Monoclinic TiS2Br2 from first principles

TiS2Br2 was built from ZrS2Br2 (C2/m; itself a constructed crystal) by replacing Zr by Ti.

How was it computed?
Structure relaxed by HSE06+D3 in the program VASP. Relaxed separately: r2SCAN+D3(BJ) (our DFT code), the machine-learned potential PET-OMat-S+D3(BJ) and r2SCAN+D3(BJ)-ATM (our DFT code).

Computing times, on virtual CPUs of a shared AMD EPYC server
Method | k-points | One run
HSE06+D3 (VASP) | 2×2×2 | not given
r2SCAN+D3(BJ) (our DFT code) | 4×4×4 | 51 s on 1 CPU
r2SCAN+D3(BJ)-ATM (our DFT code) | 4×4×4 | 34 s on 1 CPU
HSE12s+SOC (our DFT code) | 2×2×2 | 92 s on 2 CPUs
PET-OMat-S+D3(BJ) | n/a | under 1 s on 1 CPU
PBEsol+DMFT (w2dynamics) | 6×6×6 | not given
One run is the wall time to compute the 10-atom cell from scratch, at fixed geometry with those k-points, plus any analysis of its bands, orbitals and charges, which differs between methods. Semilocal runs correct the energies, forces and stresses of HSE06+D3 (VASP) for a coarse k-mesh, and a single run's time leaves them out. DMFT's k-points and times are for primitive cells, which can have fewer atoms, and one run covers its bands and all the iterations of its loop.

The formation energy's elemental references include the Br2 molecule and the S8 molecule. HSE06+D3 (VASP): In tests on layered crystals, this functional mostly had a layer's own lattice within 1%, but put the layers 2 to 3% too far apart. The HSE06+D3 k-mesh is coarse, which can put its gap about 0.1 eV off.

Where are the atoms?
Monoclinic, C2/m (No. 12), with a = 6.558 Å, b = 11.454 Å, c = 7.054 Å, β = 112.0°
S 4i (0.133, 0, 0.291), 4i (0.303, 0, 0.108)
Br 8j (0.270, 0.2910, 0.231)
Ti 4g (0, 0.1386, 0)

What does the calculation predict?
Property | HSE06+D3 | r2SCAN+D3(BJ) | PET-OMat-S+D3(BJ) | r2SCAN+D3(BJ)-ATM
Band gap (eV) | 2.01 | 1.13 | n/a | 1.14
Formation energy (eV/atom) | n/a | −1.274 | −1.186 | −1.271
Volume per atom (Å³) | 24.56 | 24.00 | 23.13 | 24.26
Bulk modulus (GPa) | n/a | n/a | 24 | n/a
Harmonic-mean hole mass (m_e) | n/a | 2.69 | n/a | 2.83
Shear modulus (GPa) | n/a | n/a | 14 | n/a

In HSE06+D3 the gap is nearly direct. Dynamical mean-field theory (PBEsol+DMFT in w2dynamics; U = 4.6 eV and J = 0.57 eV on Ti d; a static U of 3 eV on Br p and 3 eV on S p) describes the paramagnet at 600 K. Such results depend on U and J, and a gap is typically 0.6 eV off. The paramagnet is an insulator, whose states are 23% Ti d just below the gap and 82% just above. It has a gap of about 1.1 eV and no large unscreened d moment.

What is known of its stability?
At 0 K, HSE06+D3 finds no imaginary vibration at the zone centre.